Relaxed structures from a DFT study of C on N's site in Si3N4 (P63/m)

They can include metastable forms and reference structures, such as a clean host or a free molecule. Learned potentials proposed many of the starting structures, and made any amorphous part.

The perfect supercell (192 N and 144 Si atoms), relaxed in r2SCAN:
336
Lattice="7.6054 -13.173 5.8123 -7.6054 -13.173 -5.8123 15.2108 0 -5.8123" pbc="T T T"
N 10.389 -17.583 -9.445
Si 7.815 -15.847 -9.445
N 6.23 -15.143 -9.445
N 2.393 -13.379 -9.445
N 9.998 -13.379 -9.445
Si 5.184 -12.017 -9.445
Si 9.816 -11.654 -9.445
N 6.586 -10.997 -9.445
N 10.033 -8.556 -9.445
Si 11.198 -17.085 -7.992
N 3.802 -15.368 -7.992
N 11.408 -15.368 -7.992
N 8.623 -15.348 -7.992
Si 5.394 -14.692 -7.992
Si 2.421 -14.328 -7.992
Si 10.026 -14.328 -7.992
N 5.212 -12.967 -7.992
N 8.98 -11.203 -7.992
Si 7.395 -10.498 -7.992
N 7.605 -8.782 -7.992
Si 9.197 -8.105 -7.992
N 14.192 -24.17 -6.539
Si 11.618 -22.434 -6.539
N 10.033 -21.729 -6.539
N 6.196 -19.965 -6.539
N 13.801 -19.965 -6.539
Si 8.987 -18.604 -6.539
Si 6.013 -18.24 -6.539
Si 13.619 -18.24 -6.539
N 2.784 -17.584 -6.539
N 7.605 -17.564 -6.539
N 10.389 -17.583 -6.539
Si 0.21 -15.847 -6.539
Si 7.815 -15.847 -6.539
N -1.375 -15.143 -6.539
N 6.23 -15.143 -6.539
N 13.835 -15.143 -6.539
N -5.213 -13.379 -6.539
N 2.393 -13.379 -6.539
N 9.998 -13.379 -6.539
Si -2.422 -12.017 -6.539
Si 5.184 -12.017 -6.539
Si 12.789 -12.017 -6.539
Si 2.211 -11.654 -6.539
Si 9.816 -11.654 -6.539
N -1.019 -10.997 -6.539
N 3.802 -10.977 -6.539
N 6.586 -10.997 -6.539
N 11.408 -10.977 -6.539
N 14.192 -10.997 -6.539
Si 4.012 -9.261 -6.539
Si 11.618 -9.261 -6.539
N 2.427 -8.556 -6.539
N 10.033 -8.556 -6.539
N 6.196 -6.792 -6.539
N 13.801 -6.792 -6.539
Si 8.987 -5.431 -6.539
Si 13.619 -5.067 -6.539
N 10.389 -4.411 -6.539
N 13.835 -1.97 -6.539
Si 15 -23.671 -5.086
N 7.605 -21.955 -5.086
N 15.21 -21.955 -5.086
N 12.426 -21.935 -5.086
Si 9.197 -21.278 -5.086
Si 6.223 -20.914 -5.086
Si 13.829 -20.914 -5.086
N 9.014 -19.553 -5.086
N 5.177 -17.789 -5.086
N 12.783 -17.789 -5.086
Si 3.592 -17.085 -5.086
Si 11.198 -17.085 -5.086
N -3.803 -15.368 -5.086
N 3.802 -15.368 -5.086
N 11.408 -15.368 -5.086
N 1.018 -15.348 -5.086
N 8.623 -15.348 -5.086
Si -2.212 -14.692 -5.086
Si 5.394 -14.692 -5.086
Si 12.999 -14.692 -5.086
Si -5.185 -14.328 -5.086
Si 2.421 -14.328 -5.086
Si 10.026 -14.328 -5.086
N -2.394 -12.967 -5.086
N 5.212 -12.967 -5.086
N 12.817 -12.967 -5.086
N 1.374 -11.203 -5.086
N 8.98 -11.203 -5.086
Si -0.211 -10.498 -5.086
Si 7.395 -10.498 -5.086
Si 15 -10.498 -5.086
N -0.001 -8.782 -5.086
N 4.821 -8.762 -5.086
N 7.605 -8.782 -5.086
N 12.426 -8.762 -5.086
N 15.21 -8.782 -5.086
Si 1.591 -8.105 -5.086
Si 9.197 -8.105 -5.086
Si 6.223 -7.741 -5.086
Si 13.829 -7.741 -5.086
N 9.014 -6.38 -5.086
N 12.783 -4.616 -5.086
Si 11.198 -3.912 -5.086
N 11.408 -2.195 -5.086
Si 12.999 -1.519 -5.086
Si 9.816 -24.827 -3.633
N 6.586 -24.17 -3.633
N 11.408 -24.15 -3.633
Si 4.012 -22.434 -3.633
Si 11.618 -22.434 -3.633
N 2.427 -21.729 -3.633
N 10.033 -21.729 -3.633
N -1.41 -19.965 -3.633
N 6.196 -19.965 -3.633
N 13.801 -19.965 -3.633
Si 1.381 -18.604 -3.633
Si 8.987 -18.604 -3.633
Si 16.592 -18.604 -3.633
Si -1.592 -18.24 -3.633
Si 6.013 -18.24 -3.633
Si 13.619 -18.24 -3.633
N 0 -17.564 -3.633
N 2.784 -17.584 -3.633
N 7.605 -17.564 -3.633
N 10.389 -17.583 -3.633
N 15.21 -17.564 -3.633
N 17.995 -17.584 -3.633
Si 0.21 -15.847 -3.633
Si 7.815 -15.847 -3.633
Si 15.42 -15.847 -3.633
N -1.375 -15.143 -3.633
N 6.23 -15.143 -3.633
N 13.835 -15.143 -3.633
N 2.393 -13.379 -3.633
N 9.998 -13.379 -3.633
N 17.604 -13.379 -3.633
Si -2.422 -12.017 -3.633
Si 5.184 -12.017 -3.633
Si 12.789 -12.017 -3.633
Si 2.211 -11.654 -3.633
Si 9.816 -11.654 -3.633
Si 17.421 -11.654 -3.633
N -3.803 -10.977 -3.633
N -1.019 -10.997 -3.633
N 3.802 -10.977 -3.633
N 6.586 -10.997 -3.633
N 11.408 -10.977 -3.633
N 14.192 -10.997 -3.633
Si -3.593 -9.261 -3.633
Si 4.012 -9.261 -3.633
Si 11.618 -9.261 -3.633
N 2.427 -8.556 -3.633
N 10.033 -8.556 -3.633
N 17.638 -8.556 -3.633
N -1.41 -6.792 -3.633
N 6.196 -6.792 -3.633
N 13.801 -6.792 -3.633
Si 1.381 -5.431 -3.633
Si 8.987 -5.431 -3.633
Si 16.592 -5.431 -3.633
Si 6.013 -5.067 -3.633
Si 13.619 -5.067 -3.633
N 2.784 -4.411 -3.633
N 7.605 -4.391 -3.633
N 10.389 -4.411 -3.633
N 15.21 -4.391 -3.633
Si 7.815 -2.674 -3.633
N 6.23 -1.97 -3.633
N 8.98 -24.376 -2.179
Si 7.395 -23.671 -2.179
N -0.001 -21.955 -2.179
N 7.605 -21.955 -2.179
N 4.821 -21.935 -2.179
N 12.426 -21.935 -2.179
Si 1.591 -21.278 -2.179
Si 9.197 -21.278 -2.179
Si -1.382 -20.914 -2.179
Si 6.223 -20.914 -2.179
Si 13.829 -20.914 -2.179
N 1.409 -19.553 -2.179
N 9.014 -19.553 -2.179
N 16.62 -19.553 -2.179
N -2.428 -17.789 -2.179
N 5.177 -17.789 -2.179
N 12.783 -17.789 -2.179
Si 3.592 -17.085 -2.179
Si 11.198 -17.085 -2.179
Si 18.803 -17.085 -2.179
N 3.802 -15.368 -2.179
N 11.408 -15.368 -2.179
N 19.013 -15.368 -2.179
N 1.018 -15.348 -2.179
N 8.623 -15.348 -2.179
N 16.229 -15.348 -2.179
Si -2.212 -14.692 -2.179
Si 5.394 -14.692 -2.179
Si 12.999 -14.692 -2.179
Si 2.421 -14.328 -2.179
Si 10.026 -14.328 -2.179
Si 17.631 -14.328 -2.179
N -2.394 -12.967 -2.179
N 5.212 -12.967 -2.179
N 12.817 -12.967 -2.179
N 1.374 -11.203 -2.179
N 8.98 -11.203 -2.179
N 16.585 -11.203 -2.179
Si -0.211 -10.498 -2.179
Si 7.395 -10.498 -2.179
Si 15 -10.498 -2.179
N -2.785 -8.762 -2.179
N -0.001 -8.782 -2.179
N 4.821 -8.762 -2.179
N 7.605 -8.782 -2.179
N 12.426 -8.762 -2.179
N 15.21 -8.782 -2.179
Si 1.591 -8.105 -2.179
Si 9.197 -8.105 -2.179
Si 16.802 -8.105 -2.179
Si -1.382 -7.741 -2.179
Si 6.223 -7.741 -2.179
Si 13.829 -7.741 -2.179
N 1.409 -6.38 -2.179
N 9.014 -6.38 -2.18
N 16.62 -6.38 -2.179
N 5.177 -4.616 -2.179
N 12.783 -4.616 -2.179
Si 3.592 -3.912 -2.179
Si 11.198 -3.912 -2.179
N 3.802 -2.195 -2.179
N 8.623 -2.175 -2.179
Si 5.394 -1.519 -2.179
Si 2.21 -24.827 -0.726
N 3.802 -24.15 -0.726
Si 4.012 -22.434 -0.726
N 2.427 -21.729 -0.726
N 6.196 -19.965 -0.726
Si 1.381 -18.604 -0.726
Si 8.987 -18.604 -0.726
Si 6.013 -18.24 -0.726
Si 13.619 -18.24 -0.726
N 0 -17.564 -0.726
N 2.784 -17.584 -0.726
N 7.605 -17.564 -0.726
N 10.389 -17.583 -0.726
N 15.21 -17.564 -0.726
Si 0.21 -15.847 -0.726
Si 7.815 -15.847 -0.726
Si 15.42 -15.847 -0.726
N 6.23 -15.143 -0.726
N 13.835 -15.143 -0.726
N 2.393 -13.379 -0.726
N 9.998 -13.379 -0.726
N 17.604 -13.379 -0.726
Si 5.184 -12.017 -0.726
Si 12.789 -12.017 -0.726
Si 20.395 -12.017 -0.726
Si 2.211 -11.654 -0.726
Si 9.816 -11.654 -0.726
Si 17.421 -11.654 -0.726
N 3.802 -10.977 -0.726
N 6.586 -10.997 -0.726
N 11.408 -10.977 -0.726
N 14.192 -10.997 -0.726
N 19.013 -10.977 -0.726
Si 4.012 -9.261 -0.726
Si 11.618 -9.261 -0.726
N 2.427 -8.556 -0.726
N 10.033 -8.556 -0.726
N 6.196 -6.792 -0.726
Si 1.381 -5.431 -0.726
Si 8.987 -5.431 -0.726
Si 6.013 -5.067 -0.726
N -0.001 -4.391 -0.726
N 2.784 -4.411 -0.726
N 7.605 -4.391 -0.726
Si 0.21 -2.674 -0.726
N 1.374 -24.376 0.727
N 4.821 -21.935 0.727
Si 1.591 -21.278 0.727
Si 6.223 -20.914 0.727
N 1.409 -19.553 0.727
N 9.014 -19.553 0.727
N 5.177 -17.789 0.727
N 12.783 -17.789 0.727
Si 3.592 -17.085 0.727
Si 11.198 -17.085 0.727
N 3.802 -15.368 0.727
N 11.408 -15.368 0.727
N 1.018 -15.348 0.727
N 8.623 -15.348 0.727
N 16.229 -15.348 0.727
Si 5.394 -14.692 0.727
Si 12.999 -14.692 0.727
Si 2.421 -14.328 0.727
Si 10.026 -14.328 0.727
Si 17.631 -14.328 0.727
N 5.212 -12.967 0.727
N 12.817 -12.967 0.727
N 20.422 -12.967 0.727
N 1.374 -11.203 0.727
N 8.98 -11.203 0.727
N 16.585 -11.203 0.727
Si 7.395 -10.498 0.727
Si 15 -10.498 0.727
N 4.821 -8.762 0.727
N 7.605 -8.782 0.727
N 12.426 -8.762 0.727
Si 1.591 -8.105 0.727
Si 9.197 -8.105 0.727
Si 6.223 -7.741 0.727
N 1.409 -6.38 0.727
N 9.014 -6.38 0.727
N 5.177 -4.616 0.727
Si 3.592 -3.912 0.727
N 1.018 -2.175 0.727
Si 6.013 -18.24 2.18
N 7.605 -17.564 2.18
Si 7.815 -15.847 2.18
N 6.23 -15.143 2.18
N 9.998 -13.379 2.18
Si 5.184 -12.017 2.18
Si 12.789 -12.017 2.18
Si 9.816 -11.654 2.18
N 3.802 -10.977 2.18
N 6.586 -10.997 2.18
N 11.408 -10.977 2.18
Si 4.012 -9.261 2.18
N 5.177 -17.789 3.633
N 8.623 -15.348 3.633
Si 5.394 -14.692 3.633
Si 10.026 -14.328 3.633
N 5.212 -12.967 3.633
N 12.817 -12.967 3.633
N 8.98 -11.203 3.633
Si 7.395 -10.498 3.633
N 4.821 -8.762 3.633

A periodic cell (1 C, 191 N and 144 Si atoms, charge +1), relaxed in r2SCAN:
336
Lattice="7.6054 -13.173 5.8123 -7.6054 -13.173 -5.8123 15.2108 0 -5.8123" pbc="T T T"
N 9.993 -13.379 -9.451
Si 5.173 -12.02 -9.457
N 6.59 -10.968 -9.488
N 10.005 -8.567 -9.488
N 10.385 -17.587 -9.446
Si 7.816 -15.853 -9.446
N 6.231 -15.149 -9.445
N 2.389 -13.383 -9.447
Si 9.825 -11.659 -9.447
N 7.605 -8.782 -8.111
Si 11.183 -17.069 -7.997
N 3.806 -15.362 -7.995
N 11.399 -15.356 -7.993
N 8.622 -15.35 -7.994
Si 5.399 -14.689 -7.994
Si 2.42 -14.329 -7.992
Si 10.017 -14.323 -7.992
N 5.234 -12.955 -8.001
N 8.98 -11.202 -8.003
Si 7.402 -10.502 -8.016
Si 9.196 -8.098 -8.016
N 6.591 -10.979 -6.558
N 10.014 -8.561 -6.558
N 6.209 -6.805 -6.558
N 14.18 -24.33 -6.53
Si 11.581 -22.457 -6.545
N 10.011 -21.739 -6.535
N 6.185 -19.965 -6.537
N 13.668 -19.875 -6.53
Si 8.985 -18.603 -6.539
Si 6.012 -18.238 -6.539
Si 13.593 -18.157 -6.536
N 2.788 -17.576 -6.538
N 7.604 -17.563 -6.54
N 10.388 -17.58 -6.539
Si 0.215 -15.85 -6.537
Si 7.814 -15.847 -6.54
N -1.372 -15.152 -6.537
N 6.233 -15.135 -6.54
N 13.83 -15.134 -6.539
N -5.193 -13.392 -6.535
N 2.398 -13.375 -6.542
N 9.986 -13.372 -6.542
Si -2.397 -12.033 -6.54
Si 5.191 -12.009 -6.544
Si 12.785 -12.014 -6.541
Si 2.215 -11.652 -6.541
Si 9.812 -11.651 -6.54
N -1.009 -10.996 -6.539
N 3.808 -10.974 -6.546
N 11.401 -10.974 -6.546
N 14.187 -10.995 -6.542
Si 4.016 -9.259 -6.54
Si 11.607 -9.258 -6.544
N 2.439 -8.548 -6.542
N 13.793 -6.793 -6.54
Si 8.986 -5.435 -6.54
Si 13.619 -5.068 -6.54
N 10.39 -4.425 -6.542
N 13.833 -1.972 -6.539
N 15.21 -21.955 -5.661
Si 14.999 -23.766 -5.152
Si 13.748 -20.866 -5.152
N 7.592 -21.954 -5.081
N 12.426 -21.958 -5.099
Si 9.181 -21.277 -5.084
Si 6.211 -20.912 -5.084
N 9.011 -19.553 -5.086
N 5.179 -17.783 -5.086
N 12.779 -17.737 -5.071
Si 3.6 -17.07 -5.09
Si 11.181 -17.065 -5.082
N -3.797 -15.38 -5.081
N 3.809 -15.355 -5.089
N 11.398 -15.354 -5.088
N 1.022 -15.343 -5.085
N 8.622 -15.348 -5.087
Si -2.207 -14.699 -5.085
Si 5.401 -14.681 -5.086
Si 12.992 -14.685 -5.085
Si -5.178 -14.342 -5.084
Si 2.425 -14.321 -5.087
Si 10.016 -14.319 -5.087
N -2.385 -12.974 -5.086
N 5.225 -12.954 -5.089
N 12.81 -12.961 -5.087
N 1.383 -11.199 -5.087
N 8.976 -11.202 -5.087
Si -0.201 -10.496 -5.085
Si 7.396 -10.496 -5.091
Si 14.992 -10.498 -5.087
N 0.017 -8.781 -5.088
N 4.823 -8.759 -5.087
N 7.605 -8.782 -5.11
N 12.408 -8.757 -5.089
N 15.196 -8.782 -5.089
Si 1.604 -8.101 -5.087
Si 9.195 -8.106 -5.091
Si 6.225 -7.743 -5.091
Si 13.816 -7.741 -5.086
N 9.016 -6.384 -5.087
N 12.783 -4.618 -5.087
Si 11.195 -3.925 -5.087
N 11.4 -2.211 -5.088
Si 12.991 -1.543 -5.082
N 13.824 -19.983 -3.675
Si 9.809 -24.833 -3.636
N 6.587 -24.172 -3.63
N 11.404 -24.151 -3.64
Si 4.016 -22.446 -3.621
Si 11.608 -22.439 -3.635
N 2.413 -21.735 -3.592
N 10.034 -21.724 -3.638
N -1.397 -19.974 -3.592
N 6.195 -19.96 -3.633
Si 1.397 -18.581 -3.636
Si 8.981 -18.602 -3.634
Si 16.592 -18.593 -3.635
Si -1.583 -18.23 -3.621
Si 6.012 -18.235 -3.633
Si 13.622 -18.23 -3.644
N 0.007 -17.557 -3.628
N 2.791 -17.56 -3.636
N 7.603 -17.56 -3.633
N 10.383 -17.581 -3.633
N 15.211 -17.56 -3.64
N 17.998 -17.587 -3.638
Si 0.214 -15.836 -3.632
Si 7.815 -15.844 -3.632
Si 15.418 -15.838 -3.636
N -1.374 -15.141 -3.63
N 6.234 -15.132 -3.632
N 13.834 -15.137 -3.635
N 2.401 -13.371 -3.634
N 9.993 -13.377 -3.631
N 17.601 -13.378 -3.63
Si -2.412 -12.02 -3.636
Si 5.188 -12.008 -3.632
Si 12.781 -12.016 -3.632
Si 9.81 -11.655 -3.63
Si 17.41 -11.656 -3.632
Si 2.215 -11.647 -3.632
N -3.801 -10.98 -3.64
N -1.013 -10.999 -3.635
N 3.807 -10.97 -3.631
N 6.589 -10.984 -3.631
N 11.399 -10.977 -3.631
N 14.181 -10.994 -3.634
Si -3.586 -9.269 -3.644
Si 4.015 -9.255 -3.63
Si 11.607 -9.261 -3.632
N 2.431 -8.552 -3.631
N 10.02 -8.561 -3.631
N 17.614 -8.561 -3.636
N -1.405 -6.788 -3.633
N 6.206 -6.801 -3.631
N 13.79 -6.794 -3.632
Si 1.384 -5.432 -3.632
Si 8.99 -5.436 -3.63
Si 16.588 -5.435 -3.633
Si 6.019 -5.076 -3.632
Si 13.616 -5.068 -3.632
N 2.791 -4.419 -3.632
N 7.609 -4.398 -3.631
N 10.391 -4.416 -3.631
N 15.208 -4.395 -3.633
Si 7.818 -2.681 -3.632
N 6.232 -1.98 -3.634
N 8.985 -24.374 -2.182
Si 7.401 -23.669 -2.182
N 4.863 -21.958 -2.19
N 7.619 -21.953 -2.18
N 12.427 -21.936 -2.191
Si 9.205 -21.273 -2.18
Si 6.244 -20.91 -2.184
Si 13.822 -20.919 -2.204
N 9.014 -19.551 -2.182
N 16.618 -19.553 -2.191
N 1.441 -19.513 -2.178
N 5.177 -17.787 -2.178
N 12.781 -17.814 -2.188
N -2.429 -17.741 -2.19
Si 3.6 -17.069 -2.18
Si 11.198 -17.091 -2.182
Si 18.803 -17.095 -2.18
N 3.81 -15.355 -2.178
N 8.626 -15.351 -2.18
N 11.411 -15.374 -2.183
N 16.227 -15.354 -2.182
N 19.007 -15.381 -2.18
N 1.021 -15.333 -2.18
Si -2.217 -14.688 -2.182
Si 5.402 -14.679 -2.178
Si 12.999 -14.691 -2.18
Si 2.428 -14.317 -2.18
Si 10.028 -14.332 -2.181
Si 17.63 -14.335 -2.182
N -2.398 -12.963 -2.182
N 5.223 -12.952 -2.174
N 12.811 -12.967 -2.179
N 1.377 -11.198 -2.179
N 8.974 -11.208 -2.174
N 16.57 -11.208 -2.18
Si -0.21 -10.499 -2.18
Si 7.395 -10.497 -2.169
Si 14.987 -10.497 -2.18
N -0.007 -8.782 -2.183
N 4.819 -8.755 -2.174
N 7.605 -8.782 -2.155
N 12.408 -8.759 -2.174
N 15.195 -8.782 -2.178
N -2.806 -8.748 -2.188
Si 1.586 -8.105 -2.181
Si 9.195 -8.106 -2.169
Si 16.785 -8.106 -2.18
Si -1.387 -7.739 -2.182
Si 6.224 -7.743 -2.169
Si 13.814 -7.741 -2.178
N 1.406 -6.381 -2.18
N 9.021 -6.383 -2.174
N 16.617 -6.382 -2.178
N 5.184 -4.634 -2.174
N 12.783 -4.613 -2.18
Si 3.599 -3.925 -2.178
Si 11.2 -3.908 -2.181
N 3.81 -2.209 -2.178
N 8.626 -2.18 -2.179
Si 5.4 -1.531 -2.18
Si 1.67 -21.223 -2.114
Si -1.469 -20.874 -2.114
C -0.001 -21.955 -1.577
Si 2.249 -24.846 -0.733
N 3.828 -24.158 -0.727
Si 4.097 -22.453 -0.724
N 2.572 -21.659 -0.718
N 6.199 -19.966 -0.727
Si 1.379 -18.56 -0.733
Si 8.987 -18.603 -0.727
Si 13.622 -18.251 -0.732
Si 6.015 -18.239 -0.727
N 2.786 -17.56 -0.723
N 7.606 -17.563 -0.728
N 10.394 -17.589 -0.728
N 15.21 -17.571 -0.733
N -0.007 -17.537 -0.727
Si 15.42 -15.852 -0.729
Si 0.211 -15.818 -0.728
Si 7.817 -15.847 -0.727
N 6.236 -15.133 -0.725
N 13.836 -15.148 -0.73
N 2.4 -13.371 -0.725
N 10.003 -13.386 -0.726
N 17.599 -13.388 -0.727
Si 20.336 -12.081 -0.724
Si 5.187 -12.005 -0.719
Si 12.783 -12.021 -0.725
Si 9.812 -11.663 -0.724
Si 17.396 -11.667 -0.728
Si 2.211 -11.647 -0.725
N 3.803 -10.969 -0.72
N 6.589 -10.977 -0.704
N 11.4 -10.981 -0.72
N 14.182 -10.995 -0.725
N 18.993 -10.996 -0.727
Si 4.006 -9.252 -0.724
Si 11.605 -9.264 -0.719
N 2.419 -8.557 -0.726
N 10.014 -8.564 -0.704
N 6.212 -6.804 -0.704
Si 1.38 -5.433 -0.727
Si 8.997 -5.43 -0.724
Si 6.023 -5.076 -0.719
N 0 -4.392 -0.728
N 2.789 -4.42 -0.725
N 7.612 -4.395 -0.72
Si 0.209 -2.676 -0.727
N 1.395 -24.364 0.713
N 4.868 -21.957 0.741
Si 1.674 -21.233 0.661
Si 6.249 -20.91 0.731
N 9.015 -19.552 0.725
N 1.389 -19.542 0.713
N 5.18 -17.787 0.726
N 12.787 -17.808 0.723
Si 3.601 -17.072 0.728
Si 11.204 -17.096 0.726
N 3.809 -15.357 0.731
N 8.628 -15.353 0.726
N 11.415 -15.38 0.723
N 16.227 -15.357 0.725
N 1.019 -15.337 0.727
Si 5.402 -14.682 0.728
Si 13.003 -14.699 0.726
Si 2.425 -14.32 0.727
Si 10.035 -14.342 0.723
Si 17.629 -14.338 0.727
N 5.225 -12.954 0.735
N 12.819 -12.973 0.727
N 20.379 -12.996 0.741
N 1.368 -11.202 0.727
N 8.978 -11.216 0.736
N 16.575 -11.207 0.727
Si 14.991 -10.498 0.727
N 4.81 -8.754 0.736
N 12.408 -8.757 0.735
Si 1.575 -8.106 0.723
N 1.403 -6.382 0.726
N 9.026 -6.375 0.736
N 5.182 -4.635 0.735
Si 3.596 -3.924 0.728
N 1.019 -2.179 0.726
Si 7.401 -10.505 0.757
Si 9.199 -8.097 0.757
Si 6.214 -7.743 0.757
N 7.605 -8.782 0.851
Si 6.018 -18.237 2.179
N 7.609 -17.563 2.179
Si 7.82 -15.849 2.179
N 6.235 -15.145 2.179
N 10.015 -13.397 2.176
Si 5.171 -12.015 2.191
Si 12.797 -12.026 2.181
Si 9.828 -11.679 2.176
N 3.793 -10.975 2.184
N 6.588 -10.982 2.221
N 11.41 -10.987 2.184
Si 3.984 -9.258 2.176
N 5.179 -17.79 3.631
N 8.626 -15.35 3.634
Si 5.387 -14.712 3.628
Si 10.036 -14.342 3.632
N 5.17 -12.992 3.622
N 12.829 -12.978 3.632
N 8.998 -11.251 3.634
N 4.77 -8.754 3.634
Si 7.404 -10.594 3.698
